YLaSi2 (Amm2)

YLaSi2 was modelled from CaLaSi2 (Amm2; itself a constructed crystal) by replacing Ca by Y.

The geometry is from r2SCAN (our DFT code, 500 eV cutoff) under symmetry constraints. Values from the hybrid HSE06 (our DFT code) follow a separate relaxation.

Computing times, on virtual CPUs of a shared AMD EPYC server
Method | k-points | One run
r2SCAN (our DFT code) | 9×9×9 | 66 s on 1 CPU
SCAN (VASP) | 9×9×9 | not given
TM (VASP) | 9×9×9 | not given
HSE06 (our DFT code) | 7×7×7 | 73 s on 2 CPUs
HSE12 (our DFT code) | 7×7×7 | 90 s on 2 CPUs
One run is the wall time to compute the 4-atom cell from scratch, at fixed geometry with those k-points, plus any analysis of its bands, orbitals and charges, which differs between methods.

The plasma energy is the unscreened one, from the bands' slopes on the Fermi surface, which was sampled on a fine grid of its own, and not on the k-mesh. It is not the plasmon's energy, which is shifted by transitions between bands. Among metals that have been measured, Drude fits to optical data mostly come within 10% of such values for simple and noble metals. They are up to about 40% lower for transition metals and their compounds, and lower still for strongly correlated ones. The mean over directions is a root mean square. The resistivity is only the part that phonons cause in a perfect, ordered crystal, by the Boltzmann equation with harmonic phonons and no thermal expansion. In tests, half of 74 compounds measured 1.1 to 2 times r2SCAN's value, or 1.2 to 2.1 times PBEsol's, in part from their defects. A quarter measured more, carbides often several times as much, and a few about a third less than was computed. The mean over directions is the inverse of the mean conductivity, and is near a polycrystal's value. HSE06 tends to make a metal's bands too wide and its moments too large, so a GGA is often nearer to measurement.

data_YLaSi2
_symmetry_space_group_name_H-M 'Amm2'
_symmetry_Int_Tables_number 38
_cell_length_a 3.916
_cell_length_b 4.458
_cell_length_c 10.971
_cell_angle_alpha 90
_cell_angle_beta 90
_cell_angle_gamma 90
loop_
_atom_site_label
_atom_site_fract_x
_atom_site_fract_y
_atom_site_fract_z
Si1 0 0 0.2953
Si2 0.5 0 0.4378
Y1 0 0 0.9993
La1 0.5 0 0.7205

Formation energy (eV/atom): r2SCAN gives −0.820, HSE06 gives −0.847
Volume per atom (Å³): r2SCAN gives 23.94, HSE06 gives 23.71
Resistivity from phonons at 300 K (mean over directions), in μΩ cm: r2SCAN gives 49.3
Drude plasma energy (mean over directions), in eV: r2SCAN gives 3.16

It has no band gap in r2SCAN, and the states at the Fermi level are mainly Y d and La d. It has none in HSE06 or HSE12 either.

At 0 K, r2SCAN finds no imaginary vibration in a supercell of 108 atoms.